Relaxed structures: Pm-3m PrMg(100) on R-3 La4Ti3O12(0001)

5 cells of PrMg(100) on 3 of La4Ti3O12(0001), with [011] along [1-210]; the film is strained by +4.3% and +0.4% in the plane and −4.2% along its normal. The learned potential PET-MAD placed the film on the substrate, for up to three pairs of terminations. DFT then relaxed up to 6 Å on each side of the interface, with the rest of the substrate held and the rest of the film rigid, and the same atoms of each slab alone.

The interface (36 La, 15 Mg, 108 O, 15 Pr and 27 Ti atoms), relaxed in r2SCAN+rVV10:
201
Lattice="5.5496 0 0 -2.7748 14.4182 0 0 0 50.4" pbc="T T F"
O 3.93 0.423 7.312
O 1.173 1.196 7.313
La 0 3.211 7.282
O 3.224 3.193 7.312
O 1.155 5.229 7.312
O 3.948 6.003 7.313
O 0.45 7.999 7.312
La 2.775 8.017 7.282
O -1.62 10.035 7.312
O 1.173 10.809 7.313
O -2.325 12.806 7.312
La 0 12.823 7.282
Ti 2.774 1.603 8.092
Ti -0.001 6.41 8.092
Ti 2.774 11.216 8.092
La 5.548 0.001 9.22
La 2.773 4.807 9.22
La -0.001 9.613 9.22
O 4.365 2.112 9.432
O 1.534 2.727 9.426
O -0.358 4.768 9.423
O 1.59 6.918 9.432
O -1.24 7.533 9.426
O 2.417 9.574 9.423
O -1.185 11.724 9.432
O 1.534 12.339 9.426
O -0.358 14.38 9.423
Ti 0 3.204 10.564
Ti 2.775 8.01 10.564
Ti 0 12.816 10.564
O 0.339 1.615 11.617
O 4.009 3.713 11.62
O 1.22 4.294 11.61
O 3.113 6.421 11.617
O 1.234 8.519 11.62
O -1.555 9.1 11.61
O 0.339 11.227 11.617
O -1.54 13.325 11.62
O 1.22 13.906 11.61
La 2.775 1.602 11.716
La 0 6.408 11.716
La 2.775 11.214 11.716
Ti 0 0 12.9
Ti 2.775 4.806 12.9
Ti 0 9.612 12.9
O 1.602 0.502 13.716
O 4.314 1.136 13.716
O 2.409 3.168 13.716
O 4.377 5.308 13.716
O 1.539 5.942 13.716
O -0.366 7.974 13.716
O 1.602 10.114 13.716
O -1.236 10.748 13.716
O 2.409 12.78 13.716
La 0 3.204 14.018
La 2.775 8.01 14.018
La 0 12.816 14.018
La 2.775 1.602 15.716
La 0 6.408 15.716
La 2.775 11.214 15.716
O 0.366 1.638 16.018
O 4.01 3.67 16.018
O 1.173 4.304 16.018
O 3.141 6.444 16.018
O 1.235 8.476 16.018
O -1.602 9.11 16.018
O 0.366 11.25 16.018
O -1.539 13.282 16.018
O 1.173 13.916 16.018
Ti 0 0 16.834
Ti 2.775 4.806 16.834
Ti 0 9.612 16.834
La 0 3.204 18.017
La 2.775 8.01 18.017
La 0 12.816 18.017
O 1.549 0.525 18.134
O 4.321 1.079 18.134
O 2.455 3.202 18.134
O 4.324 5.331 18.134
O 1.546 5.885 18.134
O -0.32 8.008 18.134
O 1.549 10.137 18.134
O -1.229 10.691 18.134
O 2.454 12.814 18.134
Ti 2.775 1.602 19.214
Ti 0 6.408 19.214
Ti 2.775 11.214 19.214
O 3.095 0.002 20.293
O 1.229 2.125 20.293
O 4.001 2.679 20.293
O 0.32 4.808 20.293
O 4.004 6.931 20.293
O 1.226 7.486 20.293
O 3.095 9.614 20.293
O 1.229 11.737 20.293
O -1.549 12.292 20.293
La 0 0 20.41
La 2.775 4.806 20.41
La 0 9.612 20.41
Ti 0 3.204 21.594
Ti 2.775 8.01 21.594
Ti 0 12.816 21.594
O 5.183 1.566 22.409
O 1.602 3.706 22.409
O 4.314 4.34 22.409
O 2.409 6.372 22.409
O -1.173 8.512 22.409
O 1.539 9.146 22.409
O -0.366 11.178 22.409
O 1.602 13.318 22.409
O -1.236 13.953 22.409
La 2.775 1.602 22.712
La 0 6.408 22.712
La 2.775 11.214 22.712
La 0 0 24.41
La 2.775 4.806 24.41
La 0 9.612 24.41
O 3.141 0.036 24.712
O 1.236 2.068 24.712
O 3.948 2.702 24.712
O 0.366 4.842 24.712
O 4.01 6.874 24.712
O 1.173 7.508 24.712
O 3.141 9.648 24.712
O 1.236 11.68 24.712
O -1.602 12.314 24.712
Ti 0 3.204 25.528
Ti 2.775 8.01 25.528
Ti 0 12.816 25.528
La 2.778 1.591 26.662
La -0.001 6.412 26.678
La 2.78 11.215 26.675
O 5.236 1.606 26.833
O 1.543 3.706 26.844
O 2.46 6.417 26.827
O -1.232 8.529 26.835
O 4.35 4.254 26.857
O 1.569 9.079 26.858
O -0.309 11.23 26.853
O 1.529 13.334 26.865
O -1.206 13.87 26.856
Ti 2.775 4.814 27.861
Ti 0.001 9.607 27.881
Ti -2.766 14.416 27.894
O 1.243 1.092 29.018
La 0.001 3.207 29.04
O 1.227 5.319 29
O 3.997 5.886 29.007
O 0.318 7.999 29.028
O -1.55 10.118 29.022
O 4.049 0.564 29.057
O 3.084 3.231 29.065
La 2.779 7.991 29.091
O 1.206 10.678 29.076
O -2.446 12.828 29.058
La 0.01 12.826 29.086
Ti 2.774 1.607 30.214
Ti 2.794 11.196 30.231
Ti 0.008 6.397 30.253
La 2.789 4.749 31.083
O -0.34 4.75 31.114
La 0.015 9.547 31.144
La -0.001 0.07 31.217
O 1.594 6.886 31.167
O -1.223 7.455 31.211
O -1.198 11.663 31.243
O -0.311 14.416 31.205
O 1.542 2.62 31.326
O 2.474 9.611 31.311
O 1.656 12.288 31.31
O 4.246 2.142 31.365
Pr 0.005 12.814 32.987
Pr 0.026 3.5 33.112
Pr 2.809 7.746 33.076
Pr 2.79 1.561 33.382
Pr 2.793 11.12 33.413
Mg 0 9.599 34.442
Mg 0.036 0.119 34.853
Mg 2.836 4.516 34.937
Mg 0.095 6.536 35.224
Mg 0.175 12.482 35.945
Pr 0.119 3.756 37.125
Pr 2.909 1.083 37.187
Pr 2.91 6.884 37.241
Pr 2.939 12.32 37.391
Pr 0.165 9.538 37.53
Mg 0.147 0.929 39.188
Mg 2.922 3.812 39.188
Mg 0.147 6.696 39.188
Mg 2.922 9.579 39.188
Mg 0.147 12.463 39.188
Pr 2.924 0.93 41.135
Pr 0.149 3.813 41.135
Pr 2.924 6.697 41.135
Pr 0.149 9.581 41.135
Pr 2.924 12.464 41.135
Mg 0.153 0.925 43.095
Mg 2.928 3.809 43.095
Mg 0.153 6.693 43.095
Mg 2.928 9.576 43.095
Mg 0.153 12.46 43.095

The strained slab of Pm-3m PrMg(100) alone (15 Mg and 15 Pr atoms), relaxed in r2SCAN+rVV10:
30
Lattice="5.5496 0 0 -2.7748 14.4182 0 0 0 23.04" pbc="T T F"
Pr 3.161 0.788 6.841
Pr 0.387 3.672 6.841
Pr 3.161 6.556 6.841
Pr 0.387 9.439 6.841
Pr 3.161 12.323 6.841
Mg 0.387 0.788 8.634
Mg 3.162 3.672 8.634
Mg 0.387 6.556 8.634
Mg 3.162 9.439 8.634
Mg 0.387 12.323 8.634
Pr 3.162 0.789 10.502
Pr 0.387 3.672 10.502
Pr 3.162 6.556 10.502
Pr 0.387 9.44 10.502
Pr 3.162 12.323 10.502
Mg 0.387 0.789 12.388
Mg 3.162 3.673 12.388
Mg 0.387 6.556 12.388
Mg 3.162 9.44 12.388
Mg 0.387 12.324 12.388
Pr 3.164 0.79 14.336
Pr 0.389 3.674 14.336
Pr 3.164 6.558 14.336
Pr 0.389 9.441 14.336
Pr 3.164 12.325 14.336
Mg 0.393 0.786 16.295
Mg 3.168 3.67 16.295
Mg 0.393 6.553 16.295
Mg 3.168 9.437 16.295
Mg 0.393 12.32 16.295

The interface (36 La, 15 Mg, 108 O, 15 Pr and 27 Ti atoms), relaxed in r2SCAN+rVV10:
201
Lattice="5.5496 0 0 -2.7748 14.4182 0 0 0 50.4" pbc="T T F"
O 3.93 0.423 7.346
O 1.173 1.196 7.347
La 0 3.211 7.316
O 3.224 3.193 7.347
O 1.155 5.229 7.346
O 3.948 6.003 7.347
O 0.45 7.999 7.347
La 2.775 8.017 7.316
O -1.62 10.035 7.346
O 1.173 10.809 7.347
O -2.325 12.806 7.347
La 0 12.823 7.316
Ti 2.774 1.603 8.126
Ti -0.001 6.41 8.126
Ti 2.774 11.216 8.126
La 5.548 0.001 9.254
La 2.773 4.807 9.254
La -0.001 9.613 9.254
O 4.365 2.112 9.466
O 1.534 2.727 9.46
O -0.358 4.768 9.457
O 1.59 6.918 9.466
O -1.24 7.533 9.46
O 2.417 9.574 9.457
O -1.185 11.724 9.466
O 1.534 12.339 9.46
O -0.358 14.38 9.457
Ti 0 3.204 10.598
Ti 2.775 8.01 10.598
Ti 0 12.816 10.598
O 1.22 4.294 11.644
O -1.555 9.1 11.644
O 1.22 13.906 11.644
O 0.339 1.615 11.651
O 4.009 3.713 11.655
O 3.113 6.421 11.651
O 1.234 8.519 11.655
O 0.339 11.227 11.651
O -1.54 13.325 11.655
La 2.775 1.602 11.751
La 0 6.408 11.751
La 2.775 11.214 11.751
Ti 0 0 12.934
Ti 2.775 4.806 12.934
Ti 0 9.612 12.934
O 1.602 0.502 13.75
O 4.314 1.136 13.75
O 2.409 3.168 13.75
O 4.377 5.308 13.75
O 1.539 5.942 13.75
O -0.366 7.974 13.75
O 1.602 10.114 13.75
O -1.236 10.748 13.75
O 2.409 12.78 13.75
La 0 3.204 14.052
La 2.775 8.01 14.052
La 0 12.816 14.052
La 2.775 1.602 15.75
La 0 6.408 15.75
La 2.775 11.214 15.75
O 0.366 1.638 16.052
O 4.01 3.67 16.052
O 1.173 4.304 16.052
O 3.141 6.444 16.052
O 1.235 8.476 16.052
O -1.602 9.11 16.052
O 0.366 11.25 16.052
O -1.539 13.282 16.052
O 1.173 13.916 16.052
Ti 0 0 16.868
Ti 2.775 4.806 16.868
Ti 0 9.612 16.868
La 0 3.204 18.051
La 2.775 8.01 18.051
La 0 12.816 18.051
O 1.549 0.525 18.168
O 4.321 1.079 18.168
O 2.455 3.202 18.168
O 4.324 5.331 18.168
O 1.546 5.885 18.168
O -0.32 8.008 18.168
O 1.549 10.137 18.168
O -1.229 10.691 18.168
O 2.454 12.814 18.168
Ti 2.775 1.602 19.248
Ti 0 6.408 19.248
Ti 2.775 11.214 19.248
O 3.095 0.002 20.328
O 1.229 2.125 20.328
O 4.001 2.679 20.328
O 0.32 4.808 20.328
O 4.004 6.931 20.328
O 1.226 7.486 20.328
O 3.095 9.614 20.328
O 1.229 11.737 20.328
O -1.549 12.292 20.328
La 0 0 20.445
La 2.775 4.806 20.445
La 0 9.612 20.445
Ti 0 3.204 21.628
Ti 2.775 8.01 21.628
Ti 0 12.816 21.628
O 5.183 1.566 22.444
O 1.602 3.706 22.444
O 4.314 4.34 22.444
O 2.409 6.372 22.444
O -1.173 8.512 22.444
O 1.539 9.146 22.444
O -0.366 11.178 22.444
O 1.602 13.318 22.444
O -1.236 13.953 22.444
La 2.775 1.602 22.746
La 0 6.408 22.746
La 2.775 11.214 22.746
La 0 0 24.444
La 2.775 4.806 24.444
La 0 9.612 24.444
O 3.141 0.036 24.746
O 1.236 2.068 24.746
O 3.948 2.702 24.746
O 0.366 4.842 24.746
O 4.01 6.874 24.746
O 1.173 7.508 24.746
O 3.141 9.648 24.746
O 1.236 11.68 24.746
O -1.602 12.314 24.746
Ti 0 3.204 25.562
Ti 2.775 8.01 25.562
Ti 0 12.816 25.562
La 2.785 1.588 26.717
La 0.002 6.421 26.716
La 2.774 11.22 26.722
O 1.608 3.702 26.817
O 2.482 6.417 26.85
O -0.305 1.623 26.898
O 4.375 4.274 26.911
O -1.231 8.561 26.858
O 1.56 9.075 26.91
O -0.309 11.247 26.893
O 1.53 13.353 26.891
O -1.226 13.89 26.87
Ti 2.769 4.807 27.893
Ti -0.02 9.631 27.921
Ti -2.762 14.414 27.935
O 1.158 5.299 28.894
O 4.05 0.522 29.122
O 1.26 1.037 29.093
La 0.012 3.171 29.075
O 3.089 3.235 29.097
O 3.921 5.934 29.09
O 0.241 8.031 29.075
La 2.742 8.044 29.114
O -1.561 10.143 29.076
O 1.209 10.673 29.116
O -2.448 12.823 29.058
La 0.01 12.838 29.117
Ti 0.049 6.388 30.256
Ti 2.78 11.262 30.329
Ti 2.783 1.614 30.386
O 1.694 6.853 30.953
O -0.287 4.729 31.088
O 1.547 2.696 31.244
La 2.822 4.868 31.156
La -0.025 9.565 31.212
O -1.155 11.739 31.199
O 1.572 12.413 31.227
La 0.015 0.045 31.271
O 4.382 2.112 31.255
O 2.441 9.691 31.321
O -0.349 14.412 31.305
O -0.975 7.388 31.461
Mg 0.003 3.278 32.5
Mg 0.007 12.763 32.548
Mg 2.612 9.72 33.322
Mg -0.553 6.929 33.432
Mg 2.497 4.464 34.29
Pr 2.514 1.228 35.132
Pr 2.521 12.855 35.383
Pr -0.235 10.083 35.461
Pr 2.385 7.352 35.618
Pr -0.291 4.332 35.704
Mg 5.269 1.328 37.326
Mg 2.489 4.253 37.393
Mg 2.511 10.133 37.434
Mg -0.269 13.001 37.373
Mg -0.341 7.247 37.465
Pr 2.485 1.424 39.271
Pr -0.29 4.308 39.271
Pr 2.485 7.192 39.271
Pr -0.29 10.075 39.271
Pr 2.485 12.959 39.271
Mg 5.262 1.424 41.181
Mg 2.487 4.308 41.181
Mg -0.288 7.191 41.181
Mg 2.487 10.075 41.181
Mg -0.288 12.959 41.181
Pr 2.486 1.42 42.986
Pr -0.289 4.304 42.986
Pr 2.486 7.187 42.986
Pr -0.289 10.071 42.986
Pr 2.486 12.955 42.986

The strained slab of Pm-3m PrMg(100) alone (15 Mg and 15 Pr atoms), relaxed in r2SCAN+rVV10:
30
Lattice="5.5496 0 0 -2.7748 14.4182 0 0 0 23.04" pbc="T T F"
Mg -0.219 1.501 6.817
Mg 2.556 4.385 6.817
Mg -0.219 7.269 6.817
Mg 2.556 10.152 6.817
Mg -0.219 13.036 6.817
Pr 2.556 1.502 8.778
Pr -0.219 4.386 8.778
Pr 2.556 7.269 8.778
Pr -0.219 10.153 8.778
Pr 2.556 13.037 8.778
Mg -0.219 1.502 10.671
Mg 2.556 4.386 10.671
Mg -0.219 7.27 10.671
Mg 2.556 10.153 10.671
Mg -0.219 13.037 10.671
Pr 2.555 1.504 12.573
Pr -0.22 4.387 12.573
Pr 2.555 7.271 12.573
Pr -0.22 10.155 12.573
Pr 2.555 13.038 12.573
Mg -0.218 1.503 14.483
Mg 2.557 4.387 14.483
Mg -0.218 7.27 14.483
Mg 2.557 10.154 14.483
Mg -0.218 13.038 14.483
Pr 2.556 1.499 16.289
Pr -0.219 4.383 16.289
Pr 2.556 7.267 16.289
Pr -0.219 10.15 16.289
Pr 2.556 13.034 16.289
